Relaxed crystal structures

W2GeSi3 (Pmma), relaxed in r2SCAN:
{"group": "Pmma", "cell": {"a": 4.582, "b": 4.582, "c": 7.901}, "sites": [["W", "2e", 0.25, 0, 0.2559], ["W", "2f", 0.25, 0.5, 0.7476], ["Ge", "2e", 0.25, 0, 0.9129], ["Si", "2e", 0.25, 0, 0.5816], ["Si", "2f", 0.25, 0.5, 0.0904], ["Si", "2f", 0.25, 0.5, 0.4164]]}

W2Al4Si (C2/m), relaxed in r2SCAN:
{"group": "C2/m", "cell": {"a": 9.144, "b": 3.521, "c": 6.371, "beta": 92.15}, "sites": [["W", "4i", 0.9326, 0, 0.2498], ["Al", "4i", 0.2184, 0, 0.1469], ["Al", "4i", 0.6406, 0, 0.4329], ["Si", "2b", 0, 0.5, 0]]}

W2Ga2Al2Si (C2/m), relaxed in r2SCAN:
{"group": "C2/m", "cell": {"a": 9.169, "b": 3.547, "c": 6.327, "beta": 91.6}, "sites": [["W", "4i", 0.9312, 0, 0.2496], ["Al", "4i", 0.2173, 0, 0.1466], ["Ga", "4i", 0.6414, 0, 0.4299], ["Si", "2b", 0, 0.5, 0]]}

W2Al4Si (C2/m), relaxed in r2SCAN:
{"group": "I2/m", "cell": {"a": 8.939, "b": 3.567, "c": 12.788, "beta": 93.31}, "sites": [["W", "4i", 0.932, 0, 0.1276], ["W", "4i", 0.9196, 0, 0.6283], ["Si", "4i", 0.2168, 0, 0.0705], ["Al", "4i", 0.2166, 0, 0.5749], ["Al", "4i", 0.6376, 0, 0.2181], ["Al", "4i", 0.6434, 0, 0.7145], ["Al", "2b", 0, 0.5, 0], ["Al", "2d", 0.5, 0, 0]]}

W2Al4Si (C2/m), relaxed in r2SCAN:
{"group": "I2/m", "cell": {"a": 8.96, "b": 3.56, "c": 12.765, "beta": 92.9}, "sites": [["W", "4i", 0.9249, 0, 0.8817], ["W", "4i", 0.9307, 0, 0.3859], ["Al", "4i", 0.2158, 0, 0.8236], ["Al", "4i", 0.2158, 0, 0.3227], ["Si", "4i", 0.6407, 0, 0.9647], ["Al", "4i", 0.6392, 0, 0.4648], ["Al", "4i", 0.5007, 0, 0.2511]]}

W2Al4Si (P2/m), relaxed in r2SCAN:
{"group": "P2/m", "cell": {"a": 8.935, "b": 3.567, "c": 6.397, "beta": 93.3}, "sites": [["W", "2m", 0.9317, 0, 0.2548], ["W", "2n", 0.4192, 0.5, 0.2572], ["Si", "2m", 0.2156, 0, 0.1429], ["Al", "2n", 0.7175, 0.5, 0.1478], ["Al", "2m", 0.6405, 0, 0.4324], ["Al", "2n", 0.1406, 0.5, 0.4328], ["Al", "1b", 0, 0.5, 0], ["Al", "1d", 0.5, 0, 0]]}
